Relaxed surfaces of AgZn2As2O8 (P-1)

Miller indices refer to the conventional cell with roughly a = 5.2 Å, b = 5.5 Å, c = 6.7 Å, alpha = 70.5°, beta = 87.0°, gamma = 68.0°. A slab's termination, or an adsorbate's site, needn't be the most stable one. Unless it was free, the lattice is the bulk crystal's, which may come from another functional.

A (001) slab (4 Ag, 8 As, 32 O and 8 Zn atoms), relaxed in r2SCAN:
52
Lattice="5.2351 0 0 -0.9073 9.9802 0 0 0 25.4377" pbc="T T F"
O 2.786 1.905 7.174
O 2.284 4.652 7.216
O -0.285 6.895 7.174
O -0.787 9.642 7.216
Zn 3.589 0.259 7.743
Zn 0.518 5.249 7.743
As 3 3.353 7.989
As -0.071 8.343 7.988
O 4.678 3.659 8.256
O 1.607 8.649 8.256
O 4.01 0.984 9.588
Ag 0.507 2.149 9.555
O 2.282 3.243 9.559
O 0.939 5.975 9.588
Ag 2.671 7.139 9.555
O 4.446 8.234 9.559
O 1.525 0.539 10.711
O 3.689 5.529 10.711
As 3.182 0.765 11.063
As 0.111 5.755 11.063
Zn 2.632 3.98 11.501
Zn -0.439 8.97 11.501
O 0.735 4.401 11.808
O 2.899 9.391 11.808
O 3.386 2.172 11.98
O 0.315 7.162 11.98
O 3.278 4.27 13.457
O 0.207 9.26 13.457
O 0.694 2.041 13.63
O 2.858 7.031 13.63
Zn 4.032 2.462 13.937
Zn 0.96 7.452 13.937
As 1.318 0.687 14.375
As 3.482 5.677 14.375
O 2.975 0.913 14.727
O -0.096 5.903 14.727
O 0.49 0.468 15.85
O 2.654 5.458 15.85
O 4.382 3.199 15.878
Ag 0.921 4.293 15.883
O 1.311 8.189 15.879
Ag 3.085 9.283 15.883
O 1.986 2.784 17.182
O 4.15 7.774 17.182
As 3.664 3.09 17.449
As 0.593 8.08 17.449
Zn 0.911 1.193 17.695
Zn 3.075 6.183 17.695
O 4.38 1.79 18.222
O 1.309 6.78 18.222
O 3.878 4.537 18.264
O 0.807 9.528 18.264
